Relaxed structures from a DFT study of an adlayer of atomic Si on Si-terminated C49-TiSi2(021) (axes a < c < b)

They can include metastable forms and reference structures, such as a clean host or a free molecule. Learned potentials proposed many of the starting structures, and made any amorphous part.

A slab (Si80Ti30), relaxed in rev-vdW-DF2 with the first 50 atoms held:
110
Lattice="11.7086 0 0 -1.6479 11.592 0 0 0 25" pbc="T T F"
Si 1.822 2.099 6
Si 10.859 4.418 6
Si 8.188 6.736 6
Si 5.517 9.055 6
Si 2.845 11.373 6
Si 8.806 2.053 6.371
Si 6.135 4.371 6.371
Si 3.464 6.689 6.371
Si 0.793 9.008 6.371
Si 9.83 11.326 6.371
Ti 7.108 0.096 7.026
Ti 4.437 2.414 7.026
Ti 1.766 4.732 7.026
Ti -0.906 7.051 7.026
Ti 8.132 9.369 7.026
Ti 11.299 2.226 7.299
Ti 8.627 4.544 7.299
Ti 5.956 6.863 7.299
Ti 3.285 9.181 7.299
Ti 0.614 11.499 7.299
Si 9.6 0.269 7.954
Si 6.929 2.587 7.954
Si 4.258 4.906 7.954
Si 1.586 7.224 7.954
Si -1.085 9.543 7.954
Si 4.876 0.222 8.325
Si 2.205 2.541 8.325
Si -0.466 4.859 8.325
Si 8.571 7.177 8.325
Si 5.9 9.496 8.325
Si 0.732 0.844 9.162
Si 9.77 3.162 9.162
Si 7.098 5.481 9.162
Si 4.427 7.799 9.162
Si 1.756 10.117 9.162
Si 7.717 0.797 9.533
Si 5.045 3.115 9.533
Si 2.374 5.434 9.533
Si -0.297 7.752 9.533
Si 8.74 10.07 9.533
Ti 3.347 1.158 10.188
Ti 0.676 3.477 10.188
Ti 9.713 5.795 10.188
Ti 7.042 8.114 10.188
Ti 4.371 10.432 10.188
Ti 10.209 0.97 10.46
Ti 7.538 3.289 10.46
Ti 4.866 5.607 10.46
Ti 2.195 7.926 10.46
Ti -0.476 10.244 10.46
Si 5.845 1.339 11.125
Si 3.161 3.651 11.127
Si 0.51 5.976 11.142
Si 9.544 8.289 11.133
Si 6.867 10.614 11.137
Si 1.098 1.271 11.475
Si 10.143 3.582 11.469
Si 7.494 5.923 11.456
Si 4.799 8.238 11.464
Si 2.118 10.555 11.47
Si 8.665 1.886 12.307
Si 3.321 6.564 12.3
Si 0.666 8.847 12.332
Si 6.059 4.273 12.4
Si 9.703 11.182 12.372
Si 3.951 1.856 12.745
Si 1.28 4.156 12.811
Si 10.343 6.474 12.773
Si 7.65 8.818 12.767
Si 4.949 11.132 12.769
Ti 11.274 2.19 13.311
Ti 8.623 4.524 13.3
Ti 5.965 6.842 13.284
Ti 3.245 9.175 13.299
Ti 0.572 11.476 13.307
Ti 3.799 4.43 13.535
Ti 6.471 2.037 13.595
Ti 10.158 8.973 13.635
Ti 7.443 11.317 13.648
Ti 1.142 6.668 13.669
Si 8.401 6.952 14.238
Si 5.725 9.291 14.228
Si 4.686 0.081 14.286
Si 2.075 2.34 14.343
Si -0.623 4.668 14.311
Si 9.063 2.358 14.645
Si 3.796 6.993 14.632
Si -0.001 0.054 14.739
Si 1.041 9.357 14.685
Si 6.263 4.521 14.818
Si 3.844 3.21 15.805
Si 7.6 1.04 15.921
Si 8.503 4.62 15.926
Si 2.693 5.383 15.909
Si 6.108 6.705 15.939
Si 3.294 9.101 15.913
Si 11.342 2.222 16.049
Si 8.621 10.222 15.989
Si -0.027 7.795 16.06
Si 9.363 8.031 16.132
Si 0.509 11.537 16.089
Si 5.235 1.226 16.283
Si 0.358 5.476 16.337
Si 6.303 10.305 16.282
Si 1.945 2.225 16.935
Si 9.124 2.592 17.157
Si 4.032 7.049 17.18
Si -0.01 0.087 17.273
Si 1.27 9.538 17.291
Si 8.058 6.517 17.397

A slab (Si81Ti30), relaxed in rev-vdW-DF2 with the first 50 atoms held:
111
Lattice="11.7086 0 0 -1.6479 11.592 0 0 0 25" pbc="T T F"
Si 1.822 2.099 6
Si 10.859 4.418 6
Si 8.188 6.736 6
Si 5.517 9.055 6
Si 2.845 11.373 6
Si 8.806 2.053 6.371
Si 6.135 4.371 6.371
Si 3.464 6.689 6.371
Si 0.793 9.008 6.371
Si 9.83 11.326 6.371
Ti 7.108 0.096 7.026
Ti 4.437 2.414 7.026
Ti 1.766 4.732 7.026
Ti -0.906 7.051 7.026
Ti 8.132 9.369 7.026
Ti 11.299 2.226 7.299
Ti 8.627 4.544 7.299
Ti 5.956 6.863 7.299
Ti 3.285 9.181 7.299
Ti 0.614 11.499 7.299
Si 9.6 0.269 7.954
Si 6.929 2.587 7.954
Si 4.258 4.906 7.954
Si 1.586 7.224 7.954
Si -1.085 9.543 7.954
Si 4.876 0.222 8.325
Si 2.205 2.541 8.325
Si -0.466 4.859 8.325
Si 8.571 7.177 8.325
Si 5.9 9.496 8.325
Si 0.732 0.844 9.162
Si 9.77 3.162 9.162
Si 7.098 5.481 9.162
Si 4.427 7.799 9.162
Si 1.756 10.117 9.162
Si 7.717 0.797 9.533
Si 5.045 3.115 9.533
Si 2.374 5.434 9.533
Si -0.297 7.752 9.533
Si 8.74 10.07 9.533
Ti 3.347 1.158 10.188
Ti 0.676 3.477 10.188
Ti 9.713 5.795 10.188
Ti 7.042 8.114 10.188
Ti 4.371 10.432 10.188
Ti 10.209 0.97 10.46
Ti 7.538 3.289 10.46
Ti 4.866 5.607 10.46
Ti 2.195 7.926 10.46
Ti -0.476 10.244 10.46
Si 5.848 1.338 11.119
Si 3.173 3.666 11.133
Si 0.511 5.976 11.133
Si 9.539 8.296 11.119
Si 6.869 10.612 11.128
Si 1.062 1.282 11.476
Si 10.157 3.55 11.477
Si 7.467 5.894 11.453
Si 4.789 8.216 11.455
Si 2.113 10.54 11.452
Si 5.993 4.209 12.338
Si 3.317 6.521 12.331
Si 0.653 8.844 12.338
Si 8.664 1.886 12.354
Si 9.685 11.162 12.354
Si 3.955 1.855 12.716
Si 1.301 4.197 12.744
Si 10.317 6.495 12.716
Si 7.632 8.802 12.746
Si 4.97 11.113 12.746
Ti 8.624 4.492 13.255
Ti 5.935 6.827 13.272
Ti 3.252 9.156 13.27
Ti 0.562 11.489 13.254
Ti 11.281 2.205 13.456
Ti 6.417 2.016 13.656
Ti 3.794 4.35 13.693
Ti 1.102 6.687 13.693
Ti 10.131 8.956 13.655
Ti 7.455 11.287 13.67
Si 4.662 0.02 14.165
Si 2.093 2.361 14.249
Si -0.628 4.722 14.249
Si 8.402 6.937 14.167
Si 5.719 9.288 14.223
Si 8.954 2.367 14.737
Si 6.512 4.632 14.687
Si 3.768 7.045 14.658
Si 1.002 9.419 14.687
Si -1.586 11.517 14.737
Si 2.343 0.15 15.915
Si 7.596 0.81 15.92
Si 8.854 4.655 15.916
Si 5.972 6.822 15.861
Si 3.25 9.203 15.86
Si 8.771 9.953 15.919
Si 5.235 3.148 15.966
Si 0.495 3.268 15.96
Si 2.555 5.646 16.015
Si -0.288 7.946 15.965
Si 5.291 0.814 16.297
Si 2.91 3.353 16.314
Si 0.236 5.67 16.315
Si 9.103 7.673 16.296
Si 6.474 10.156 16.29
Si 10.769 1.614 16.49
Si 6.691 4.783 17.224
Si 1.126 9.619 17.224
Si 8.702 2.493 17.298
Si 3.99 7.302 17.26
Si -1.425 11.283 17.297

A slab (Si81Ti30), relaxed in rev-vdW-DF2 with the first 50 atoms held:
111
Lattice="11.7086 0 0 -1.6479 11.592 0 0 0 25" pbc="T T F"
Si 1.822 2.099 6
Si 10.859 4.418 6
Si 8.188 6.736 6
Si 5.517 9.055 6
Si 2.845 11.373 6
Si 8.806 2.053 6.371
Si 6.135 4.371 6.371
Si 3.464 6.689 6.371
Si 0.793 9.008 6.371
Si 9.83 11.326 6.371
Ti 7.108 0.096 7.026
Ti 4.437 2.414 7.026
Ti 1.766 4.732 7.026
Ti -0.906 7.051 7.026
Ti 8.132 9.369 7.026
Ti 11.299 2.226 7.299
Ti 8.627 4.544 7.299
Ti 5.956 6.863 7.299
Ti 3.285 9.181 7.299
Ti 0.614 11.499 7.299
Si 9.6 0.269 7.954
Si 6.929 2.587 7.954
Si 4.258 4.906 7.954
Si 1.586 7.224 7.954
Si -1.085 9.543 7.954
Si 4.876 0.222 8.325
Si 2.205 2.541 8.325
Si -0.466 4.859 8.325
Si 8.571 7.177 8.325
Si 5.9 9.496 8.325
Si 0.732 0.844 9.162
Si 9.77 3.162 9.162
Si 7.098 5.481 9.162
Si 4.427 7.799 9.162
Si 1.756 10.117 9.162
Si 7.717 0.797 9.533
Si 5.045 3.115 9.533
Si 2.374 5.434 9.533
Si -0.297 7.752 9.533
Si 8.74 10.07 9.533
Ti 3.347 1.158 10.188
Ti 0.676 3.477 10.188
Ti 9.713 5.795 10.188
Ti 7.042 8.114 10.188
Ti 4.371 10.432 10.188
Ti 10.209 0.97 10.46
Ti 7.538 3.289 10.46
Ti 4.866 5.607 10.46
Ti 2.195 7.926 10.46
Ti -0.476 10.244 10.46
Si 5.833 1.35 11.127
Si 3.17 3.647 11.106
Si 0.507 5.978 11.12
Si 9.547 8.291 11.132
Si 6.87 10.621 11.123
Si 7.489 5.902 11.449
Si 1.114 1.24 11.496
Si 10.145 3.566 11.469
Si 4.768 8.249 11.463
Si 2.096 10.545 11.503
Si 8.655 1.888 12.325
Si 6.016 4.219 12.293
Si 3.32 6.544 12.309
Si 0.647 8.835 12.346
Si 9.695 11.166 12.37
Si 1.267 4.164 12.727
Si 7.641 8.816 12.749
Si 4.975 11.142 12.735
Si 3.945 1.873 12.753
Si 10.336 6.458 12.761
Ti 5.949 6.866 13.228
Ti 11.284 2.154 13.309
Ti 8.613 4.499 13.303
Ti 3.233 9.162 13.379
Ti 3.815 4.38 13.517
Ti 0.58 11.472 13.461
Ti 6.435 2.07 13.646
Ti 1.117 6.621 13.654
Ti 10.126 8.954 13.662
Ti 7.44 11.311 13.669
Si 4.746 0.089 14.239
Si -0.625 4.606 14.236
Si 8.403 6.968 14.175
Si 5.699 9.319 14.199
Si 2.051 2.481 14.344
Si 6.357 4.766 14.632
Si 9.124 2.292 14.674
Si 3.801 6.796 14.671
Si 0.946 9.222 14.729
Si 11.649 0.002 14.762
Si 4.838 3.482 15.815
Si 6.069 6.993 15.839
Si 8.462 4.364 15.884
Si 2.674 4.989 15.873
Si 7.847 0.843 16.004
Si -0.292 7.604 15.967
Si 3.043 8.733 15.953
Si 8.644 10.011 15.955
Si 3.148 1.1 16.073
Si 11.306 2.099 16.096
Si 5.533 1.28 16.189
Si 0.338 5.394 16.209
Si 9.09 7.735 16.28
Si 6.346 10.104 16.307
Si 0.176 10.902 16.437
Si 1.722 2.935 16.816
Si 6.334 4.959 17.199
Si 3.966 6.741 17.191
Si 9.195 2.468 17.29
Si 1.096 8.945 17.418
Si 9.803 11.565 17.367

A slab (Si85Ti30), relaxed in rev-vdW-DF2 with the first 50 atoms held:
115
Lattice="11.7086 0 0 -1.6479 11.592 0 0 0 25" pbc="T T F"
Si 1.822 2.099 6
Si 10.859 4.418 6
Si 8.188 6.736 6
Si 5.517 9.055 6
Si 2.845 11.373 6
Si 8.806 2.053 6.371
Si 6.135 4.371 6.371
Si 3.464 6.689 6.371
Si 0.793 9.008 6.371
Si 9.83 11.326 6.371
Ti 7.108 0.096 7.026
Ti 4.437 2.414 7.026
Ti 1.766 4.732 7.026
Ti -0.906 7.051 7.026
Ti 8.132 9.369 7.026
Ti 11.299 2.226 7.299
Ti 8.627 4.544 7.299
Ti 5.956 6.863 7.299
Ti 3.285 9.181 7.299
Ti 0.614 11.499 7.299
Si 9.6 0.269 7.954
Si 6.929 2.587 7.954
Si 4.258 4.906 7.954
Si 1.586 7.224 7.954
Si -1.085 9.543 7.954
Si 4.876 0.222 8.325
Si 2.205 2.541 8.325
Si -0.466 4.859 8.325
Si 8.571 7.177 8.325
Si 5.9 9.496 8.325
Si 0.732 0.844 9.162
Si 9.77 3.162 9.162
Si 7.098 5.481 9.162
Si 4.427 7.799 9.162
Si 1.756 10.117 9.162
Si 7.717 0.797 9.533
Si 5.045 3.115 9.533
Si 2.374 5.434 9.533
Si -0.297 7.752 9.533
Si 8.74 10.07 9.533
Ti 3.347 1.158 10.188
Ti 0.676 3.477 10.188
Ti 9.713 5.795 10.188
Ti 7.042 8.114 10.188
Ti 4.371 10.432 10.188
Ti 10.209 0.97 10.46
Ti 7.538 3.289 10.46
Ti 4.866 5.607 10.46
Ti 2.195 7.926 10.46
Ti -0.476 10.244 10.46
Si 3.192 3.655 11.136
Si 0.498 5.993 11.135
Si 9.542 8.306 11.15
Si 6.871 10.615 11.142
Si 5.857 1.342 11.15
Si 1.107 1.269 11.45
Si 10.137 3.592 11.45
Si 7.465 5.917 11.467
Si 4.793 8.221 11.473
Si 2.136 10.542 11.467
Si 3.328 6.533 12.35
Si 8.688 1.924 12.357
Si 6.008 4.24 12.371
Si 0.681 8.864 12.371
Si 9.72 11.191 12.358
Si 1.292 4.188 12.702
Si 3.991 1.845 12.761
Si 10.302 6.529 12.761
Si 7.641 8.804 12.764
Si 4.969 11.121 12.763
Ti 11.269 2.192 13.241
Ti 8.611 4.526 13.254
Ti 5.93 6.825 13.31
Ti 3.25 9.15 13.31
Ti 0.599 11.482 13.253
Ti 7.506 11.346 13.633
Ti 6.477 2.061 13.689
Ti 3.764 4.352 13.693
Ti 1.108 6.657 13.693
Ti 10.167 9.023 13.689
Si 1.991 2.334 14.116
Si -0.643 4.618 14.115
Si 5.743 9.314 14.314
Si 4.743 0.055 14.377
Si 8.425 7.021 14.374
Si 8.976 2.336 14.749
Si 6.462 4.662 14.732
Si 3.705 6.967 14.693
Si 1.032 9.371 14.733
Si -1.621 11.536 14.748
Si 7.231 0.149 15.571
Si 8.163 9.49 15.587
Si 2.534 0.389 15.826
Si 0 2.696 15.847
Si 4.945 3.094 15.824
Si 9.059 4.877 15.827
Si -0.312 7.643 15.824
Si 6.106 6.944 15.884
Si 3.342 9.346 15.883
Si 2.375 5.441 15.981
Si 9.604 0.269 16.277
Si 2.537 2.976 16.335
Si -0.088 5.241 16.337
Si 6.926 2.188 16.73
Si 10.249 9.507 16.708
Si 5.859 9.464 16.806
Si 4.812 0.008 16.908
Si 8.368 7.088 16.901
Si 0.334 0.4 17.199
Si 9.367 2.697 17.201
Si 7.007 5.031 17.267
Si 4.535 5.118 17.315
Si 1.754 7.533 17.315
Si 1.316 9.966 17.266
Si 4.328 7.689 17.433

A slab (Si85Ti30), relaxed in rev-vdW-DF2 with the first 50 atoms held:
115
Lattice="11.7086 0 0 -1.6479 11.592 0 0 0 25" pbc="T T F"
Si 1.822 2.099 6
Si 10.859 4.418 6
Si 8.188 6.736 6
Si 5.517 9.055 6
Si 2.845 11.373 6
Si 8.806 2.053 6.371
Si 6.135 4.371 6.371
Si 3.464 6.689 6.371
Si 0.793 9.008 6.371
Si 9.83 11.326 6.371
Ti 7.108 0.096 7.026
Ti 4.437 2.414 7.026
Ti 1.766 4.732 7.026
Ti -0.906 7.051 7.026
Ti 8.132 9.369 7.026
Ti 11.299 2.226 7.299
Ti 8.627 4.544 7.299
Ti 5.956 6.863 7.299
Ti 3.285 9.181 7.299
Ti 0.614 11.499 7.299
Si 9.6 0.269 7.954
Si 6.929 2.587 7.954
Si 4.258 4.906 7.954
Si 1.586 7.224 7.954
Si -1.085 9.543 7.954
Si 4.876 0.222 8.325
Si 2.205 2.541 8.325
Si -0.466 4.859 8.325
Si 8.571 7.177 8.325
Si 5.9 9.496 8.325
Si 0.732 0.844 9.162
Si 9.77 3.162 9.162
Si 7.098 5.481 9.162
Si 4.427 7.799 9.162
Si 1.756 10.117 9.162
Si 7.717 0.797 9.533
Si 5.045 3.115 9.533
Si 2.374 5.434 9.533
Si -0.297 7.752 9.533
Si 8.74 10.07 9.533
Ti 3.347 1.158 10.188
Ti 0.676 3.477 10.188
Ti 9.713 5.795 10.188
Ti 7.042 8.114 10.188
Ti 4.371 10.432 10.188
Ti 10.209 0.97 10.46
Ti 7.538 3.289 10.46
Ti 4.866 5.607 10.46
Ti 2.195 7.926 10.46
Ti -0.476 10.244 10.46
Si 5.853 1.347 11.146
Si 3.166 3.65 11.112
Si 9.556 8.297 11.127
Si 6.875 10.633 11.128
Si 0.508 5.986 11.157
Si 1.113 1.284 11.467
Si 10.147 3.591 11.47
Si 7.481 5.913 11.457
Si 4.797 8.238 11.454
Si 2.129 10.543 11.468
Si 6.049 4.218 12.311
Si 3.33 6.585 12.345
Si 8.701 1.918 12.381
Si 0.676 8.886 12.388
Si 9.72 11.202 12.381
Si 7.652 8.831 12.732
Si 3.963 1.859 12.763
Si 1.279 4.181 12.776
Si 10.333 6.48 12.761
Si 4.974 11.144 12.762
Ti 11.294 2.2 13.296
Ti 8.609 4.505 13.288
Ti 5.915 6.835 13.261
Ti 3.259 9.14 13.287
Ti 0.596 11.492 13.287
Ti 3.844 4.398 13.495
Ti 6.477 2.055 13.675
Ti 1.099 6.704 13.7
Ti 10.139 9.001 13.66
Ti 7.491 11.323 13.691
Si 8.372 6.995 14.133
Si 5.755 9.309 14.141
Si 4.747 0.035 14.268
Si 2.136 2.443 14.332
Si -0.633 4.692 14.317
Si 6.392 4.693 14.682
Si 0.11 0.096 14.766
Si 9.147 2.426 14.777
Si 3.749 6.951 14.758
Si 1.14 9.43 14.789
Si 4.759 3.245 15.649
Si 2.542 4.996 15.565
Si 7.685 0.817 15.708
Si -0.337 7.838 15.713
Si 8.805 10.101 15.807
Si 2.488 0.209 15.884
Si -0.188 2.419 15.885
Si 6.248 7.088 15.941
Si 3.509 9.386 15.924
Si 8.81 4.757 15.953
Si 8.67 7.122 16.455
Si 5.849 9.39 16.487
Si 4.758 0.131 16.672
Si 2.156 2.577 16.83
Si -0.563 4.623 16.769
Si 1.093 6.379 16.788
Si 6.241 2.05 17.115
Si 6.45 4.84 17.182
Si 3.424 6.97 17.321
Si 1.567 9.815 17.344
Si 7.285 11.154 17.314
Si 0.647 0.702 17.44
Si 9.535 2.84 17.386
Si 10.055 8.851 17.442
Si 3.845 4.429 17.604

A slab (Si85Ti30), relaxed in rev-vdW-DF2 with the first 50 atoms held:
115
Lattice="11.7086 0 0 -1.6479 11.592 0 0 0 25" pbc="T T F"
Si 1.822 2.099 6
Si 10.859 4.418 6
Si 8.188 6.736 6
Si 5.517 9.055 6
Si 2.845 11.373 6
Si 8.806 2.053 6.371
Si 6.135 4.371 6.371
Si 3.464 6.689 6.371
Si 0.793 9.008 6.371
Si 9.83 11.326 6.371
Ti 7.108 0.096 7.026
Ti 4.437 2.414 7.026
Ti 1.766 4.732 7.026
Ti -0.906 7.051 7.026
Ti 8.132 9.369 7.026
Ti 11.299 2.226 7.299
Ti 8.627 4.544 7.299
Ti 5.956 6.863 7.299
Ti 3.285 9.181 7.299
Ti 0.614 11.499 7.299
Si 9.6 0.269 7.954
Si 6.929 2.587 7.954
Si 4.258 4.906 7.954
Si 1.586 7.224 7.954
Si -1.085 9.543 7.954
Si 4.876 0.222 8.325
Si 2.205 2.541 8.325
Si -0.466 4.859 8.325
Si 8.571 7.177 8.325
Si 5.9 9.496 8.325
Si 0.732 0.844 9.162
Si 9.77 3.162 9.162
Si 7.098 5.481 9.162
Si 4.427 7.799 9.162
Si 1.756 10.117 9.162
Si 7.717 0.797 9.533
Si 5.045 3.115 9.533
Si 2.374 5.434 9.533
Si -0.297 7.752 9.533
Si 8.74 10.07 9.533
Ti 3.347 1.158 10.188
Ti 0.676 3.477 10.188
Ti 9.713 5.795 10.188
Ti 7.042 8.114 10.188
Ti 4.371 10.432 10.188
Ti 10.209 0.97 10.46
Ti 7.538 3.289 10.46
Ti 4.866 5.607 10.46
Ti 2.195 7.926 10.46
Ti -0.476 10.244 10.46
Si 5.86 1.343 11.148
Si 3.19 3.652 11.136
Si 0.502 5.986 11.135
Si 9.528 8.303 11.148
Si 6.863 10.609 11.132
Si 10.141 3.595 11.444
Si 1.117 1.263 11.46
Si 7.466 5.92 11.47
Si 4.788 8.236 11.479
Si 2.136 10.533 11.471
Si 8.689 1.93 12.335
Si 0.662 8.83 12.341
Si 9.73 11.188 12.345
Si 6.013 4.261 12.385
Si 3.324 6.543 12.357
Si 1.281 4.179 12.706
Si 7.624 8.815 12.746
Si 4.952 11.116 12.75
Si 4.002 1.826 12.761
Si 10.299 6.508 12.764
Ti 11.257 2.206 13.256
Ti 8.615 4.495 13.261
Ti 5.906 6.859 13.311
Ti 3.238 9.158 13.34
Ti 0.616 11.436 13.293
Ti 10.147 9.021 13.645
Ti 7.51 11.337 13.594
Ti 6.489 2.099 13.661
Ti 3.771 4.335 13.683
Ti 1.099 6.625 13.702
Si 1.989 2.301 14.091
Si 11.045 4.65 14.168
Si 8.393 7.003 14.279
Si 4.764 0.077 14.41
Si 5.77 9.353 14.441
Si 0.024 0.02 14.739
Si 9.05 2.267 14.749
Si 3.677 6.947 14.72
Si 0.986 9.296 14.658
Si 6.507 4.756 14.757
Si 7.309 0.241 15.295
Si 8.475 9.799 15.507
Si 0.045 2.646 15.804
Si 9.004 4.785 15.845
Si 2.327 0.274 15.887
Si 4.935 3.301 15.879
Si 2.453 5.267 15.922
Si 6.178 7.163 15.86
Si 3.186 9.263 15.913
Si -0.104 7.763 16.066
Si 2.575 2.787 16.337
Si 0.052 5.372 16.32
Si 9.407 0.297 16.494
Si 6.688 2.045 16.717
Si 8.458 6.997 16.717
Si 3.78 11.498 16.88
Si 5.44 9.55 16.987
Si 0.113 0.601 17.195
Si 9.867 8.94 17.247
Si 8.945 2.698 17.317
Si 6.797 5.166 17.256
Si 4.045 7.493 17.377
Si 1.762 10.633 17.638
Si 4.29 5.063 17.663
Si 1.694 8.227 17.688

A slab (Si85Ti30), relaxed in rev-vdW-DF2 with the first 50 atoms held:
115
Lattice="11.7086 0 0 -1.6479 11.592 0 0 0 25" pbc="T T F"
Si 1.822 2.099 6
Si 10.859 4.418 6
Si 8.188 6.736 6
Si 5.517 9.055 6
Si 2.845 11.373 6
Si 8.806 2.053 6.371
Si 6.135 4.371 6.371
Si 3.464 6.689 6.371
Si 0.793 9.008 6.371
Si 9.83 11.326 6.371
Ti 7.108 0.096 7.026
Ti 4.437 2.414 7.026
Ti 1.766 4.732 7.026
Ti -0.906 7.051 7.026
Ti 8.132 9.369 7.026
Ti 11.299 2.226 7.299
Ti 8.627 4.544 7.299
Ti 5.956 6.863 7.299
Ti 3.285 9.181 7.299
Ti 0.614 11.499 7.299
Si 9.6 0.269 7.954
Si 6.929 2.587 7.954
Si 4.258 4.906 7.954
Si 1.586 7.224 7.954
Si -1.085 9.543 7.954
Si 4.876 0.222 8.325
Si 2.205 2.541 8.325
Si -0.466 4.859 8.325
Si 8.571 7.177 8.325
Si 5.9 9.496 8.325
Si 0.732 0.844 9.162
Si 9.77 3.162 9.162
Si 7.098 5.481 9.162
Si 4.427 7.799 9.162
Si 1.756 10.117 9.162
Si 7.717 0.797 9.533
Si 5.045 3.115 9.533
Si 2.374 5.434 9.533
Si -0.297 7.752 9.533
Si 8.74 10.07 9.533
Ti 3.347 1.158 10.188
Ti 0.676 3.477 10.188
Ti 9.713 5.795 10.188
Ti 7.042 8.114 10.188
Ti 4.371 10.432 10.188
Ti 10.209 0.97 10.46
Ti 7.538 3.289 10.46
Ti 4.866 5.607 10.46
Ti 2.195 7.926 10.46
Ti -0.476 10.244 10.46
Si 5.854 1.349 11.146
Si 3.182 3.666 11.142
Si 0.51 5.984 11.14
Si 9.549 8.303 11.146
Si 6.875 10.62 11.132
Si 1.111 1.278 11.457
Si 10.147 3.599 11.457
Si 7.473 5.911 11.458
Si 4.807 8.236 11.457
Si 2.129 10.55 11.457
Si 8.687 1.928 12.347
Si 3.353 6.56 12.347
Si 0.672 8.876 12.35
Si 9.723 11.19 12.347
Si 6.021 4.234 12.352
Si 3.957 1.861 12.776
Si 1.286 4.18 12.77
Si 10.323 6.498 12.775
Si 7.652 8.817 12.769
Si 4.981 11.134 12.768
Ti 11.275 2.2 13.252
Ti 8.602 4.513 13.26
Ti 5.931 6.836 13.257
Ti 3.264 9.152 13.255
Ti 0.585 11.47 13.259
Ti 7.51 11.352 13.629
Ti 6.479 2.062 13.698
Ti 3.807 4.392 13.671
Ti 1.142 6.708 13.661
Ti 10.168 9.023 13.7
Si 4.721 0.042 14.232
Si 2.056 2.37 14.241
Si -0.611 4.691 14.246
Si 8.415 6.999 14.234
Si 5.765 9.34 14.253
Si 0.052 0.081 14.741
Si 9.11 2.382 14.742
Si 6.432 4.72 14.739
Si 3.761 7.034 14.741
Si 1.098 9.349 14.736
Si 7.725 0.665 15.693
Si 4.982 3.074 15.691
Si 2.31 5.378 15.692
Si -0.319 7.674 15.691
Si 8.607 10.06 15.691
Si 2.446 0.12 15.846
Si -0.211 2.455 15.836
Si 8.815 4.76 15.845
Si 6.147 7.082 15.846
Si 3.477 9.402 15.845
Si 4.762 0.089 16.633
Si 8.457 7.047 16.636
Si 2.087 2.402 16.652
Si -0.588 4.722 16.66
Si 5.783 9.361 16.67
Si 6.355 1.879 17.237
Si 10.011 8.877 17.225
Si 0.424 0.5 17.297
Si 9.475 2.814 17.301
Si 3.638 4.212 17.314
Si 6.793 5.126 17.295
Si 0.979 6.513 17.338
Si 4.127 7.454 17.303
Si 1.442 9.754 17.29
Si 7.325 11.139 17.428

A slab (Si85Ti30), relaxed in rev-vdW-DF2 with the first 50 atoms held:
115
Lattice="11.7086 0 0 -1.6479 11.592 0 0 0 25" pbc="T T F"
Si 1.822 2.099 6
Si 10.859 4.418 6
Si 8.188 6.736 6
Si 5.517 9.055 6
Si 2.845 11.373 6
Si 8.806 2.053 6.371
Si 6.135 4.371 6.371
Si 3.464 6.689 6.371
Si 0.793 9.008 6.371
Si 9.83 11.326 6.371
Ti 7.108 0.096 7.026
Ti 4.437 2.414 7.026
Ti 1.766 4.732 7.026
Ti -0.906 7.051 7.026
Ti 8.132 9.369 7.026
Ti 11.299 2.226 7.299
Ti 8.627 4.544 7.299
Ti 5.956 6.863 7.299
Ti 3.285 9.181 7.299
Ti 0.614 11.499 7.299
Si 9.6 0.269 7.954
Si 6.929 2.587 7.954
Si 4.258 4.906 7.954
Si 1.586 7.224 7.954
Si -1.085 9.543 7.954
Si 4.876 0.222 8.325
Si 2.205 2.541 8.325
Si -0.466 4.859 8.325
Si 8.571 7.177 8.325
Si 5.9 9.496 8.325
Si 0.732 0.844 9.162
Si 9.77 3.162 9.162
Si 7.098 5.481 9.162
Si 4.427 7.799 9.162
Si 1.756 10.117 9.162
Si 7.717 0.797 9.533
Si 5.045 3.115 9.533
Si 2.374 5.434 9.533
Si -0.297 7.752 9.533
Si 8.74 10.07 9.533
Ti 3.347 1.158 10.188
Ti 0.676 3.477 10.188
Ti 9.713 5.795 10.188
Ti 7.042 8.114 10.188
Ti 4.371 10.432 10.188
Ti 10.209 0.97 10.46
Ti 7.538 3.289 10.46
Ti 4.866 5.607 10.46
Ti 2.195 7.926 10.46
Ti -0.476 10.244 10.46
Si 5.838 1.356 11.149
Si 3.173 3.66 11.136
Si 0.515 5.958 11.133
Si 9.532 8.288 11.136
Si 6.86 10.604 11.098
Si 1.116 1.291 11.49
Si 10.15 3.596 11.486
Si 7.484 5.9 11.472
Si 4.804 8.268 11.475
Si 2.117 10.54 11.473
Si 8.668 1.931 12.341
Si 3.355 6.575 12.325
Si 0.652 8.839 12.316
Si 9.736 11.176 12.34
Si 6.03 4.221 12.387
Si 10.311 6.468 12.678
Si 7.636 8.816 12.743
Si 4.96 11.147 12.705
Si 3.955 1.894 12.753
Si 1.325 4.152 12.768
Ti 5.937 6.859 13.247
Ti 8.615 4.524 13.309
Ti 0.59 11.478 13.331
Ti 11.286 2.218 13.358
Ti 3.262 9.171 13.355
Ti 7.494 11.318 13.506
Ti 3.793 4.431 13.622
Ti 1.146 6.661 13.609
Ti 6.461 2.041 13.737
Ti 10.155 8.952 13.662
Si -0.568 4.741 14.245
Si 4.659 0.053 14.251
Si 8.405 6.997 14.269
Si 5.773 9.426 14.325
Si 2.104 2.391 14.455
Si 0.046 0.008 14.703
Si 9.057 2.264 14.713
Si 3.777 7.041 14.667
Si 0.893 9.126 14.661
Si 6.319 4.663 14.765
Si -0.646 7.053 15.451
Si 7.873 0.241 15.621
Si 6.206 7.387 15.723
Si 8.358 10.312 15.698
Si 9.314 5.077 15.804
Si 2.492 0.099 15.881
Si -0.034 2.55 16.029
Si 3.808 3.514 16.038
Si 3.579 9.676 15.973
Si 2.607 5.614 16.093
Si 5.62 0.63 16.33
Si 6.286 2.97 16.542
Si 9.834 8.759 16.683
Si 8.255 6.908 16.862
Si 1.31 9.396 16.962
Si 11.528 0.324 17.124
Si 2.2 2.103 17.13
Si 8.664 2.402 17.127
Si 6.368 5.367 17.319
Si 4.408 6.804 17.33
Si 0.899 6.917 17.275
Si 5.383 9.018 17.41
Si 10.467 3.954 17.611
Si 9.117 0.029 17.756
Si -0.637 10.095 18.257
